Relaxed structures: amorphous SiO2/HfO2 with an oxide layer of 75% Be and 25% Tl

Each slab has the added oxide between SiO2 below and HfO2 above. Learned potentials melted, quenched and relaxed it. DFT then relaxed only its middle, for up to 12 steps.

A slab (Be6Hf24O103Si24Tl2), relaxed in r2SCAN:
159
Lattice="10.5 0 0 0 10.5 0 0 0 28" pbc="T T F"
O 10.183 8.895 5.247
O 0.717 1.18 5.47
O 9.416 6.224 5.518
O 10.373 3.712 5.596
O 7.665 4.291 5.868
Si 0.645 10.102 5.942
O 4.187 0.811 5.965
O 5.076 3.48 6.01
Si 9.2 7.764 6.013
O 2.51 2.918 6.147
O 7.568 8.087 6.067
O 2.205 9.547 6.098
Si 9.216 4.729 6.172
Si 0.905 2.618 6.273
O 4.89 8.663 6.42
Si 3.995 2.358 6.539
Si 6.223 4.49 6.616
O 5.842 6.102 6.577
Si 3.746 9.859 6.639
Si 6.169 7.696 6.876
O 10.27 10.38 7.276
O 9.73 7.758 7.548
O 9.373 4.705 7.802
O 0.59 2.769 7.893
O 6.368 3.982 8.144
O 4.166 2.169 8.159
Si 9.988 9.17 8.289
O 3.679 10.112 8.259
O 6.127 0.39 8.441
O 6.428 7.874 8.499
Si 10.389 3.931 8.815
Si 4.596 0.791 8.922
O 0.977 9.071 8.91
O 8.571 9.499 8.966
O 1.06 4.976 9.159
Si 7.506 0.197 9.286
O 8.211 1.645 9.362
O 2.787 7.036 9.395
Si 6.085 4.429 9.689
O 5.864 5.991 10.027
Si 1.804 8.23 10.025
Si 6.136 7.579 10.094
O 9.799 3.387 10.231
O 4.75 3.702 10.229
Si 1.897 5.871 10.171
O 4.403 0.656 10.48
Si 8.38 2.667 10.611
O 7.313 3.878 10.586
O 4.969 8.525 10.769
O 7.141 10.294 10.79
O 0.942 7.058 10.852
O 2.533 9.288 10.979
O 2.627 4.889 11.211
O 7.375 7.813 11.166
Si 4.04 9.777 11.286
Si 3.936 4 11.593
Si 7.851 9.238 11.821
O 8.192 1.919 12.05
O 9.456 9.259 12.078
O 3.548 2.595 12.273
O 4.888 4.908 12.557
O 4.086 10.389 12.782
Tl 10.182 5.654 13.101
O 7.232 9.978 13.16
Si 7.322 1.121 13.252
Si 4.18 1.467 13.293
O 5.815 1.751 13.293
Si 10.051 8.996 13.635
O 1.058 8.371 13.652
O 3.077 6.364 13.782
Si 4.496 5.649 13.97
Tl 7.217 4.049 14.11
O 9.089 7.83 14.198
O 5.647 6.78 14.362
O 10.143 10.342 14.514
O 8.058 1.52 14.619
O 3.404 1.657 14.668
O 1.084 3.509 14.913
Be 5.266 8.176 15.012
O 4.445 4.501 15.074
Hf 2.05 7.437 15.06
Be 9.306 0.873 15.214
Be 2.415 2.734 15.207
O 3.881 8.709 15.271
O 0.288 6.351 15.624
Be 6.687 6.801 15.742
Be 9.306 7.21 15.657
O 8.1 6.172 15.956
O 6.411 8.387 16.057
Hf 0.786 4.473 16.57
O 2.661 3.239 16.712
O 9.325 8.623 16.748
O 9.374 0.788 16.803
O 2.552 5.905 16.757
O 1.897 8.504 16.804
O 5.772 0.394 16.896
O 6.027 3.397 16.907
O 9.336 3.794 16.873
O 5.803 5.989 16.888
Hf 3.929 9.947 16.944
O 2.204 0.515 16.986
Hf 4.24 4.538 17.139
Hf 7.597 9.739 17.169
Hf 7.573 4.678 17.359
Hf 0.419 9.791 17.385
O 4.106 8.39 18.204
O 0.738 3.183 18.344
Hf 5.914 1.917 18.384
Hf 2.422 1.996 18.413
Hf 9.415 2.179 18.398
Hf 2.311 7.169 18.399
Hf 5.834 7.248 18.496
O 4.189 3.118 18.648
O 7.223 8.593 18.63
O 4.086 0.6 18.823
O 7.662 0.642 18.77
O 7.668 3.133 18.757
O 0.566 6.016 18.813
O 0.503 0.685 18.891
O 4.055 5.88 18.861
O 7.455 5.875 18.909
O 0.587 8.488 18.912
Be 10.17 7.28 19.158
O 2.362 1.78 20.522
O 5.861 1.777 20.523
O 9.368 1.782 20.524
O 2.361 7.029 20.521
O 5.865 7.026 20.519
O 9.372 7.032 20.522
O 2.359 4.502 20.719
O 5.861 4.5 20.716
O 9.362 4.503 20.715
O 5.862 9.75 20.716
O 2.363 9.753 20.722
O 9.364 9.752 20.721
Hf 0.613 0.368 21.008
Hf 4.112 0.366 21.007
Hf 7.612 0.364 21.008
Hf 0.611 5.619 21.005
Hf 4.109 5.614 21.001
Hf 7.611 5.615 21.003
Hf 2.358 3.029 22.108
Hf 5.859 3.028 22.107
Hf 9.362 3.031 22.108
Hf 2.362 8.278 22.108
Hf 5.862 8.276 22.105
Hf 9.365 8.28 22.11
O 0.612 1.738 22.481
O 4.11 1.733 22.481
O 7.608 1.733 22.479
O 0.608 4.18 22.534
O 4.11 4.174 22.529
O 7.61 4.175 22.53
O 0.612 6.986 22.481
O 4.113 6.981 22.474
O 7.613 6.983 22.474
O 0.614 9.428 22.538
O 4.114 9.423 22.532
O 7.61 9.425 22.533

A slab (Be6Hf24O103Si24Tl2), relaxed in r2SCAN:
159
Lattice="10.5 0 0 0 10.5 0 0 0 28" pbc="T T F"
O 1.71 0.561 5.182
O 2.025 3.406 5.31
O 8.828 3.955 5.621
O 2.77 6.049 5.572
O 9.518 6.581 5.562
O 4.935 7.755 5.685
O 2.35 8.626 5.69
O 10.242 9.147 5.656
Si 1.447 2 5.903
O 10.325 1.927 6.026
Si 1.227 9.735 6.025
O 7.623 1.511 6.131
Si 3.375 7.465 6.14
O 7.717 8.217 6.236
Si 2.111 4.739 6.286
Si 9.323 7.994 6.344
Si 8.882 2.516 6.398
Si 9.522 5.212 6.404
Si 6.15 8.318 6.656
O 5.924 9.937 6.749
O 0.576 4.932 6.784
Si 6.875 0.625 7.297
O 2.175 1.933 7.36
O 3.033 4.495 7.581
O 1.116 10.161 7.615
O 8.635 5.38 7.772
O 3.365 7.484 7.766
O 9.944 7.774 7.85
O 8.842 2.826 7.995
O 5.944 7.46 8.036
O 8.086 10.448 8.142
O 5.98 1.523 8.289
Si 1.67 0.915 8.513
Si 8.258 4.146 8.747
Si 4.543 7.228 8.855
O 6.67 3.954 8.97
O 0.165 1.231 9.166
Si 3.41 4.44 9.153
Si 9.213 0.415 9.343
Si 5.807 2.651 9.431
O 4.281 3.122 9.438
Si 10.128 8.034 9.406
O 4.294 5.766 9.496
O 2.766 0.611 9.611
O 1.177 8.003 9.939
O 9.578 9.454 9.898
O 4.536 8.356 10.004
O 9.029 4.229 10.143
O 2.154 4.263 10.177
O 9.337 6.934 10.287
O 8.48 1.188 10.545
O 6.178 2.157 10.926
Si 2.647 0.547 11.232
Si 1.386 8.443 11.496
Si 4.263 8.707 11.551
Si 1.95 3.595 11.661
Si 9.352 4.059 11.7
O 1.407 10.071 11.66
O 4.001 10.309 11.735
Si 7.51 1.683 11.754
O 2.477 2.039 11.77
O 0.351 3.51 11.931
Si 9.32 7.008 11.908
O 2.862 7.95 11.968
O 8.247 3.058 12.365
O 0.22 7.743 12.384
O 8.055 7.842 12.387
O 9.26 5.488 12.463
O 5.422 8.22 12.496
O 2.78 4.366 12.802
O 7.275 0.681 12.95
Si 6.748 7.808 13.359
Be 3.587 3.477 13.727
O 5.137 3.073 13.848
O 6.471 6.261 13.752
Be 7.283 10.4 14.284
O 6.96 8.909 14.496
Tl 3.074 6.934 14.626
Be 4.481 1.884 14.694
Hf 6.234 4.566 14.716
O 3.028 2.482 14.786
Tl 9.602 2.55 14.964
O 7.729 0.675 15.622
O 5.003 0.766 15.571
O 7.973 4.645 15.617
O 4.725 5.287 15.658
Be 6.36 1.365 16.191
Be 2.716 2.647 16.231
O 6.201 2.896 16.721
O 2.685 3.91 17.139
O 2.644 9.343 17.076
O 2.662 1.423 17.223
O 9.994 9.232 17.247
O 9.966 1.244 17.314
O 10.071 3.946 17.287
O 2.796 6.478 17.313
O 9.98 6.455 17.283
Hf 4.334 0.007 17.457
Hf 8.333 5.193 17.477
Hf 8.302 10.416 17.492
O 6.337 0.582 17.678
Hf 4.593 5.353 17.681
O 6.465 6.214 17.719
Hf 1.072 10.384 17.75
Hf 1.129 5.22 17.776
O 7.883 8.666 18.47
O 4.633 8.923 18.552
Hf 6.341 2.402 18.723
Hf 9.877 2.595 18.842
O 8.007 3.64 18.761
Be 7.065 7.332 18.807
Hf 9.859 7.821 18.805
Hf 2.956 7.898 18.822
Hf 2.852 2.661 18.925
O 4.69 3.703 18.867
O 8.23 1.147 19.217
O 4.411 1.197 19.188
O 1.149 3.792 19.227
O 1.13 9.002 19.175
O 1.139 1.246 19.305
O 4.308 6.394 19.345
O 8.317 6.404 19.308
O 1.068 6.48 19.314
O 9.849 2.367 20.949
O 9.854 7.613 20.945
O 2.856 2.363 20.955
O 6.356 2.37 20.96
O 2.864 7.612 20.95
O 6.371 7.618 20.954
O 9.859 5.085 21.147
O 2.863 10.336 21.142
O 6.361 10.34 21.15
O 9.857 10.339 21.139
O 2.861 5.084 21.151
O 6.36 5.091 21.157
Hf 1.108 0.952 21.428
Hf 4.611 0.955 21.441
Hf 8.108 0.959 21.434
Hf 1.11 6.198 21.432
Hf 4.611 6.203 21.439
Hf 8.113 6.206 21.436
Hf 2.856 3.614 22.543
Hf 6.358 3.62 22.547
Hf 9.856 3.615 22.539
Hf 2.862 8.866 22.533
Hf 6.366 8.868 22.539
Hf 9.861 8.867 22.529
O 1.101 2.318 22.904
O 4.604 2.321 22.916
O 8.109 2.325 22.912
O 1.11 7.57 22.898
O 4.616 7.571 22.909
O 8.12 7.574 22.911
O 1.108 4.761 22.966
O 4.605 4.764 22.971
O 8.11 4.769 22.968
O 1.111 10.012 22.953
O 4.611 10.012 22.963
O 8.114 10.018 22.961

A slab (Be6Hf24O103Si24Tl2), relaxed in r2SCAN:
159
Lattice="10.5 0 0 0 10.5 0 0 0 28" pbc="T T F"
O 8.546 9.016 5.144
O 9.991 1.163 5.341
O 8.214 6.169 5.373
O 1.482 3.083 5.769
O 9.409 3.753 5.786
Si 7.879 7.685 5.907
Si 9.007 10.452 5.895
O 6.736 4.058 5.969
O 7.59 0.715 6.112
Si 10.462 2.546 6.13
O 2.165 5.665 6.053
O 6.249 7.796 6.062
Si 8.198 4.75 6.216
O 4.088 3.887 6.39
O 3.49 7.952 6.356
Si 2.477 4.132 6.537
O 5.176 10.099 6.578
Si 4.969 8.501 6.8
Si 5.566 3.624 7.018
Si 2.273 7.023 6.951
O 0.841 7.789 7
Si 6.334 0.602 7.13
O 9.816 9.944 7.22
O 5.664 2.043 7.33
O 8.616 7.689 7.345
O 10.492 2.224 7.712
Si 10.016 8.405 7.721
O 8.33 4.993 7.833
O 2.137 4.033 8.122
O 5.89 4.426 8.417
O 4.992 8.235 8.389
O 6.987 0.029 8.495
O 2.608 6.528 8.476
O 2.482 9.041 9.003
Si 7.31 4.896 9.097
O 1.596 0.975 9.212
Si 0.267 1.899 9.231
Si 3.544 7.801 9.154
O 10.152 8.401 9.301
Si 1.669 4.367 9.659
O 9.381 1.407 9.891
O 7.906 3.643 9.96
O 0.627 3.204 10.077
O 0.782 5.682 10.067
O 7.263 6.129 10.13
Si 2.047 10.199 10.061
Si 7.059 10.289 10.087
O 6.872 1.312 10.562
O 5.84 9.421 10.613
Si 8.194 2.242 10.656
O 3.886 7.75 10.739
O 2.853 4.238 10.789
Si 10.02 8.937 10.827
O 8.412 9.53 10.806
O 0.75 9.977 11.024
O 3.355 10.355 11.007
Si 4.453 9.178 11.382
Si 0.197 6.063 11.542
O 0.038 7.657 11.671
O 9.204 5.529 11.846
Si 7.662 6.135 11.756
O 8.46 2.209 12.237
Si 2.686 4.305 12.418
O 6.711 5.024 12.45
O 7.504 7.6 12.368
Be 7.992 9.071 12.488
O 1.333 5.436 12.623
O 4.609 9.185 12.95
O 6.917 0.021 13.028
O 4.223 4.436 12.953
O 9.324 9.467 13.182
Si 7.446 1.551 13.349
O 1.945 3.271 13.386
O 6.19 2.609 13.51
Si 5.776 4.208 13.495
Be 5.857 9.606 13.764
Tl 2.674 0.729 13.86
Be 0.796 4.24 13.98
O 9.839 3.62 14.19
Tl 4.173 7.06 14.515
O 8.461 1.38 14.619
Be 9.765 2.217 14.653
Hf 9.762 10.057 14.943
O 5.912 4.873 14.954
O 6.056 8.971 15.089
O 0.937 9.065 15.236
O 0.387 1.306 15.295
Be 9.662 4.455 15.433
O 0.654 5.049 15.459
O 8.53 4.223 16.486
O 8.545 9.782 16.546
O 2.901 0.014 16.829
O 2.743 6.936 16.836
O 5.412 6.93 16.759
O 7.896 6.918 16.84
Hf 6.528 5.167 16.856
Hf 6.631 8.708 16.906
O 2.453 3.406 17.017
Hf 1.638 8.732 17.053
Hf 1.504 1.553 17.203
O 5.915 3.175 17.262
Hf 1.422 5.386 17.278
O 6.013 0.2 17.352
O 0.312 7.277 17.584
Be 6.258 1.708 17.934
O 0.446 10.171 17.886
O 10.192 2.02 17.959
Hf 9.063 0.058 18.349
Hf 4.103 3.416 18.427
Hf 8.918 3.503 18.353
O 10.326 4.96 18.422
Hf 9.072 6.806 18.405
Hf 4.119 6.95 18.389
O 5.136 5.181 18.465
Hf 4.243 10.438 18.458
O 5.27 8.645 18.555
O 7.777 1.707 18.77
O 2.563 1.632 18.906
O 2.682 5.236 18.9
O 7.768 5.189 18.87
O 2.738 8.701 18.857
O 8.172 8.712 18.855
O 5.058 1.719 18.989
O 3.809 3.445 20.53
O 9.059 3.446 20.537
O 3.811 6.944 20.528
O 9.062 6.942 20.535
O 3.81 10.441 20.528
O 9.062 10.443 20.537
O 1.281 3.448 20.725
O 6.534 3.449 20.728
O 1.283 6.947 20.727
O 6.535 6.949 20.73
O 1.282 10.448 20.728
O 6.534 10.45 20.727
Hf 2.397 1.699 21.012
Hf 7.649 1.699 21.02
Hf 2.397 5.198 21.013
Hf 7.649 5.199 21.021
Hf 2.398 8.698 21.013
Hf 7.65 8.699 21.02
Hf 5.062 3.448 22.114
Hf 10.314 3.447 22.119
Hf 5.062 6.948 22.115
Hf 10.314 6.947 22.119
Hf 5.061 10.447 22.113
Hf 10.314 10.447 22.12
O 0.96 1.699 22.541
O 3.767 1.696 22.483
O 6.208 1.698 22.541
O 9.018 1.699 22.492
O 0.962 5.197 22.539
O 3.769 5.199 22.485
O 6.208 5.198 22.542
O 9.019 5.199 22.495
O 0.961 8.699 22.54
O 3.768 8.696 22.486
O 6.208 8.7 22.541
O 9.02 8.695 22.494

A slab (Be6Hf24O103Si24Tl2), relaxed in r2SCAN:
159
Lattice="10.5 0 0 0 10.5 0 0 0 28" pbc="T T F"
O 1.194 2.421 5.156
O 9.444 0.815 5.515
O 1.853 4.984 5.538
O 3.773 2.955 5.581
O 1.628 7.661 5.633
O 5.391 8.342 5.789
O 7.312 9.922 5.814
O 5.031 0.62 5.93
Si 2.246 3.444 5.873
O 3.962 6.274 5.859
O 1.341 10.381 5.934
Si 0.433 1.247 5.977
O 9.752 8.802 6.104
Si 2.404 6.354 6.228
O 6.418 5.698 6.361
Si 0.856 8.887 6.372
Si 5.823 9.786 6.403
Si 8.786 10.09 6.367
Si 4.861 2.137 6.488
O 6.269 3.005 6.5
Si 5.295 6.881 6.503
Si 6.443 4.4 7.353
O 0.125 1.775 7.481
O 2.088 3.343 7.472
O 2.34 6.485 7.857
O 4.353 1.982 8.039
O 1.108 8.76 7.969
O 5.719 9.681 8.032
O 8.699 10.322 7.982
O 5.27 7.155 8.105
O 5.158 4.375 8.348
O 7.704 4.504 8.384
Si 0.986 2.712 8.461
Si 1.553 7.498 8.871
Si 5.941 8.342 8.961
O 0.121 3.906 9.108
Si 4.532 3.133 9.19
O 7.533 8.292 9.247
O 0.336 6.584 9.424
Si 8.423 9.703 9.45
O 1.619 1.749 9.607
O 3.346 3.852 10.04
Si 7.814 4.355 10.002
O 7.336 0.271 10.135
Si 0.08 5.151 10.09
O 5.477 2.328 10.244
O 2.271 8.02 10.251
O 9.687 9.39 10.319
O 8.023 2.797 10.391
O 5.199 8.486 10.365
O 9.046 5.231 10.556
Si 6.884 1.689 10.722
O 6.538 4.925 10.855
Si 1.655 1.325 11.157
O 1.09 4.743 11.264
O 2.379 10.402 11.43
Si 2.575 4.084 11.468
O 0.138 1.304 11.72
Si 2.373 8.773 11.701
Tl 9.263 7.765 11.933
O 2.403 2.523 12.007
Si 5.345 8.323 11.95
O 6.724 1.53 12.35
Si 6.594 5.41 12.407
O 6.144 6.981 12.372
O 3.796 8.362 12.426
O 3.202 5.125 12.466
O 6.193 9.489 12.656
O 8.687 10.38 12.817
O 1.268 8.423 12.854
Si 9.911 0.888 13.062
O 7.989 4.955 13.066
Si 7.125 0.191 13.2
O 5.508 4.808 13.446
Be 4.111 5.568 13.519
Tl 4.126 1.002 13.921
O 9.491 2.168 13.987
O 0.414 0.217 14.181
Hf 8.629 3.957 14.656
O 6.998 0.418 14.752
Hf 0.865 8.764 14.852
O 4.026 3.214 15.025
O 4.145 6.251 14.95
O 9.24 5.713 15.423
O 9.478 8.348 15.418
O 2.842 9.17 15.373
Hf 5.364 4.538 15.543
O 7.041 3.508 15.596
Be 2.751 3.156 15.829
Hf 10.497 1.397 15.866
O 1.391 7.014 15.927
Be 7.69 10.41 16.019
O 2.078 1.772 16.119
O 10.165 3.392 16.089
Hf 3.312 7.463 16.309
O 2.216 4.458 16.455
Hf 0.353 5.258 16.529
O 8.931 0.62 16.656
O 6.527 6.144 16.699
Hf 8.318 7.424 16.728
O 7.018 9.107 16.671
O 0.909 9.995 16.713
O 5.01 0.726 17.078
Hf 2.946 0.337 17.318
O 4.649 4.088 17.473
Be 3.037 4.721 17.807
O 3.912 8.984 17.751
O 3.666 6.248 17.942
O 9.768 6.008 17.966
Hf 5.825 9.555 18.224
O 9.01 8.463 18.272
Hf 5.491 2.366 18.444
Hf 5.601 5.858 18.487
Hf 0.114 9.472 18.526
O 3.579 1.891 18.576
O 1.5 0.621 18.924
O 6.417 7.692 18.944
O 6.641 0.765 19.007
O 2.078 4.106 18.974
O 6.567 4.147 19.023
O 1.051 7.757 18.979
Be 2.451 2.651 19.209
Be 10.495 6.6 19.153
O 0.122 2.515 20.624
O 5.372 2.513 20.625
O 0.121 6.016 20.623
O 5.371 6.016 20.624
O 0.121 9.517 20.622
O 5.371 9.514 20.623
O 2.65 2.507 20.82
O 7.899 2.509 20.821
O 2.649 6.006 20.82
O 7.9 6.007 20.822
O 2.649 9.508 20.82
O 7.899 9.508 20.819
Hf 1.536 0.758 21.109
Hf 6.786 0.757 21.108
Hf 1.537 4.258 21.108
Hf 6.787 4.259 21.109
Hf 1.537 7.758 21.106
Hf 6.787 7.758 21.108
Hf 4.122 2.507 22.21
Hf 9.373 2.508 22.21
Hf 4.122 6.007 22.209
Hf 9.373 6.008 22.208
Hf 4.123 9.506 22.208
Hf 9.373 9.508 22.208
O 0.168 0.762 22.582
O 2.977 0.757 22.634
O 5.418 0.759 22.58
O 8.227 0.758 22.632
O 0.168 4.263 22.578
O 2.976 4.256 22.634
O 5.417 4.262 22.581
O 8.227 4.258 22.637
O 0.168 7.763 22.579
O 2.977 7.756 22.632
O 5.418 7.762 22.581
O 8.228 7.758 22.633

A slab (Be6Hf24O103Si24Tl2), relaxed in r2SCAN:
159
Lattice="10.5 0 0 0 10.5 0 0 0 28" pbc="T T F"
O 4.05 3.231 5.248
O 6.595 4.036 5.321
O 1.349 4.02 5.501
O 7.47 6.649 5.511
O 6.12 1.372 5.658
O 3.249 5.728 5.731
O 5.039 7.69 5.667
Si 5.555 2.891 5.833
O 9.084 4.483 5.92
O 6.96 9.418 5.868
Si 2.902 4.169 5.981
Si 7.578 5.099 6.085
Si 6.583 7.89 6.148
O 8.576 0.774 6.34
Si 0.034 3.964 6.485
Si 3.808 7.034 6.495
Si 7.029 0.372 6.594
O 2.605 8.134 6.605
O 0.534 10.145 6.837
O 0.008 2.388 6.873
Si 9.966 0.881 7.15
O 5.448 2.96 7.439
Si 1.488 8.949 7.491
O 2.979 3.756 7.572
O 6.995 5.216 7.621
O 0.316 5.029 7.677
O 6.71 7.757 7.772
O 4.504 6.445 7.869
O 0.514 7.755 8.047
O 6.599 0.377 8.219
Si 6.077 6.374 8.339
Si 4.164 3.02 8.396
O 2.411 9.719 8.576
O 9.461 0.794 8.679
Si 0.559 6.25 8.688
O 3.743 1.508 8.805
Si 2.58 0.588 9.418
O 1.258 1.506 9.449
O 1.883 6.036 9.543
O 9.784 6.282 9.737
Si 6.548 0.435 9.822
O 4.562 3.704 9.8
O 6.218 6.184 9.928
Si 10.297 1.124 10.03
O 6.612 2.01 10.224
O 7.796 10.073 10.334
O 5.314 10.295 10.675
O 2.845 0.179 10.941
Si 5.497 2.95 10.931
Tl 3.27 7.574 10.867
O 10.301 10.219 10.868
O 9.803 2.299 11.011
Si 9.499 6.518 11.287
Tl 1.963 4.21 11.395
Si 6.633 5.66 11.421
Si 8.885 9.667 11.403
O 8.957 8.047 11.615
O 6.151 4.155 11.725
O 8.232 5.609 11.669
Si 4.23 0.41 11.762
O 4.564 2.015 11.863
O 0.264 6.391 12.294
O 5.885 6.651 12.425
Si 9.909 2.341 12.682
O 8.447 9.951 12.933
O 0.647 1.327 13.041
O 10.374 3.805 13.197
O 3.99 10.275 13.185
Be 8.654 8.412 13.317
O 8.523 2.004 13.361
Be 7.722 0.753 13.649
O 2.083 7.752 13.607
Si 0.668 7.041 13.787
Si 6.107 6.965 14.04
O 6.329 0.732 14.145
O 7.62 7.573 14.094
O 9.899 7.969 14.221
O 2.9 1.982 14.344
O 5.067 8.103 14.376
Si 1.47 1.266 14.466
Hf 3.397 8.959 14.665
O 0.785 5.861 14.913
Hf 4.769 1.437 15.012
O 5.942 5.724 14.967
O 1.518 10.205 14.963
O 5.598 3.282 15.188
Hf 10.379 4.019 15.225
Be 8.673 7.617 15.255
O 0.535 2.148 15.512
Be 4.996 4.699 15.556
O 3.91 10.35 16.058
O 8.781 4.173 16.37
O 3.657 4.998 16.418
O 8.243 1.277 16.502
O 3.062 7.966 16.553
Hf 7.054 2.838 16.68
O 8.361 7.631 16.657
O 0.996 4.206 16.92
O 0.609 7.918 16.86
O 5.396 1.697 17.05
Hf 1.721 6.215 17.028
Hf 1.629 9.724 17.029
Be 1.117 2.411 17.221
O 2.12 1.218 17.309
O 6.163 4.415 17.627
O 10.433 9.979 17.958
Be 6.744 5.799 18.105
Hf 3.991 0.899 18.222
Hf 9.442 7.988 18.198
Hf 9.015 0.887 18.271
O 10.462 2.454 18.277
Hf 4.271 4.638 18.299
Hf 4.328 8.153 18.345
Hf 9.623 4.346 18.356
O 0.13 6.101 18.375
O 5.457 6.542 18.409
O 5.272 9.778 18.444
O 7.959 2.762 18.7
O 2.858 6.183 18.715
O 2.738 9.595 18.738
O 3.43 2.841 18.762
O 8.11 6.013 18.75
O 8.153 9.615 18.823
O 4.041 0.957 20.423
O 9.29 0.957 20.417
O 4.039 4.453 20.424
O 9.288 4.454 20.419
O 4.036 7.951 20.418
O 9.286 7.952 20.412
O 1.511 0.956 20.617
O 6.758 0.952 20.614
O 1.509 4.454 20.618
O 6.758 4.451 20.617
O 1.505 7.954 20.607
O 6.756 7.953 20.607
Hf 2.625 2.706 20.908
Hf 7.874 2.703 20.901
Hf 2.622 6.205 20.902
Hf 7.872 6.203 20.896
Hf 2.622 9.703 20.899
Hf 7.872 9.702 20.894
Hf 0.036 0.952 22.005
Hf 5.287 0.95 22.008
Hf 0.034 4.454 22.007
Hf 5.286 4.452 22.009
Hf 0.033 7.953 21.999
Hf 5.285 7.951 22.002
O 1.179 2.704 22.432
O 3.988 2.706 22.388
O 6.431 2.7 22.428
O 9.237 2.705 22.379
O 1.178 6.206 22.426
O 3.987 6.206 22.379
O 6.43 6.204 22.423
O 9.235 6.208 22.375
O 1.18 9.7 22.424
O 3.988 9.701 22.374
O 6.432 9.699 22.424
O 9.238 9.704 22.369

A slab (Be6Hf24O103Si24Tl2), relaxed in r2SCAN:
159
Lattice="10.5 0 0 0 10.5 0 0 0 28" pbc="T T F"
O 5.556 5.339 5.299
O 2.915 6.08 5.326
O 3.831 10.454 5.339
O 4.749 7.971 5.42
O 6.627 9.704 5.443
O 1.243 9.675 5.573
Si 4.431 6.442 5.805
O 9.223 9.119 5.841
O 7.293 3.114 5.851
Si 5.069 9.499 5.878
O 1.045 4.351 5.96
O 0.517 7.113 5.958
Si 2.395 0.167 6.137
O 1.891 1.73 6.192
Si 1.555 5.878 6.216
O 9.864 2.401 6.263
Si 6.113 4.17 6.298
Si 0.204 8.68 6.35
Si 7.862 9.688 6.519
Si 0.844 2.901 6.696
Si 8.362 2.306 6.829
O 4.822 3.277 6.77
O 8.015 0.734 7.008
O 4.457 6.346 7.419
O 5.171 9.845 7.477
O 6.718 4.893 7.636
O 2.683 10.059 7.624
O 7.599 8.615 7.734
O 1.917 5.953 7.797
O 0.293 8.938 7.957
Si 4.509 2.993 8.35
O 8.348 3.036 8.3
O 0.941 3.118 8.31
O 3.85 1.557 8.549
Si 3.371 5.82 8.482
Si 4.021 10.445 8.459
Si 7.117 3.914 8.88
O 3.652 4.265 8.899
O 5.87 2.968 9.248
Si 10.202 8.266 9.328
Si 7.479 8.748 9.335
O 9.56 6.734 9.376
O 3.591 6.766 9.78
O 7.04 7.275 9.835
O 8.96 9.186 9.844
Si 0.867 2.919 9.943
O 6.464 9.76 10.019
O 3.981 9.888 9.982
O 7.691 4.81 10.106
Si 8.258 6.312 10.311
O 9.806 2.813 10.373
O 0.862 8.339 10.409
O 1.477 1.44 10.456
O 1.631 4.078 10.743
Si 5.213 9.74 11.043
Si 3.858 6.944 11.35
Tl 4.268 3.01 11.566
O 7.721 1.966 11.846
O 4.908 8.229 11.808
Si 9.227 2.49 11.854
O 8.501 6.707 11.858
Si 1.245 0.989 12.017
O 4.512 5.664 12.032
Si 1.226 8.392 11.97
O 5.492 0.388 12.088
O 2.491 7.387 12.085
O 1.595 9.92 12.321
O 10.211 1.295 12.446
Be 6.778 1.092 12.61
O 9.472 3.866 12.696
O 2.222 1.888 12.931
Tl 1.468 4.658 12.92
O 0.094 7.805 12.971
Be 5.505 5.381 13.176
Si 9.044 7.329 13.266
O 6.173 4.04 13.475
Be 5.177 7.907 13.543
Be 9.048 4.551 13.949
O 8.224 8.614 13.872
Be 3.134 1.804 14.098
O 5.797 6.596 14.095
O 6.997 1.034 14.21
O 9.021 6.058 14.294
O 5.288 9.217 14.279
O 3.134 7.679 14.733
O 3.752 3.046 14.819
Hf 6.791 3.037 14.95
O 3.469 0.592 14.997
O 8.722 3.54 15.139
Hf 7.016 9.679 15.078
Be 6.463 6.211 15.435
Hf 1.876 6.662 15.818
Hf 3.666 9.298 15.843
O 6.365 4.795 16.2
O 7.403 7.323 16.16
O 10.355 7.371 16.23
O 5.927 1.873 16.503
Hf 3.952 2.057 16.475
O 0.886 4.806 16.512
O 0.433 1.779 16.615
O 5.397 8.907 16.711
Hf 9.919 3.439 16.841
Si 8.881 6.891 16.751
O 2.011 8.442 16.889
O 7.677 10.285 16.974
O 3.095 5.963 17.16
O 3.076 0.42 17.416
O 8.788 5.395 17.381
O 8.25 2.915 17.894
O 2.918 3.034 17.903
O 8.852 7.977 18.035
Hf 0.428 8.342 18.116
Hf 6.782 8.512 18.136
Hf 1.518 1.392 18.22
Hf 6.971 1.37 18.201
Hf 6.929 4.753 18.17
Hf 1.973 4.809 18.279
O 0.484 3.268 18.739
O 6.15 6.602 18.66
O 5.842 3.141 18.754
O 0.757 6.531 18.793
O 0.457 10.232 18.76
O 5.949 10.219 18.858
O 1.828 1.407 20.397
O 7.078 1.407 20.395
O 1.829 4.907 20.399
O 7.079 4.908 20.397
O 1.832 8.401 20.401
O 7.08 8.404 20.398
O 4.552 1.415 20.591
O 9.801 1.405 20.589
O 4.55 4.917 20.593
O 9.802 4.91 20.593
O 4.552 8.412 20.592
O 9.803 8.406 20.592
Hf 0.417 3.158 20.879
Hf 5.666 3.165 20.879
Hf 0.421 6.658 20.884
Hf 5.669 6.664 20.881
Hf 0.417 10.157 20.879
Hf 5.667 10.162 20.878
Hf 3.081 1.413 21.981
Hf 8.329 1.406 21.979
Hf 3.081 4.913 21.985
Hf 8.332 4.907 21.982
Hf 3.084 8.411 21.986
Hf 8.333 8.406 21.982
O 1.785 3.163 22.355
O 4.228 3.164 22.405
O 7.035 3.161 22.353
O 9.477 3.155 22.402
O 1.79 6.657 22.36
O 4.233 6.665 22.412
O 7.04 6.658 22.355
O 9.482 6.658 22.41
O 1.786 10.163 22.354
O 4.227 10.164 22.403
O 7.034 10.161 22.353
O 9.477 10.156 22.404
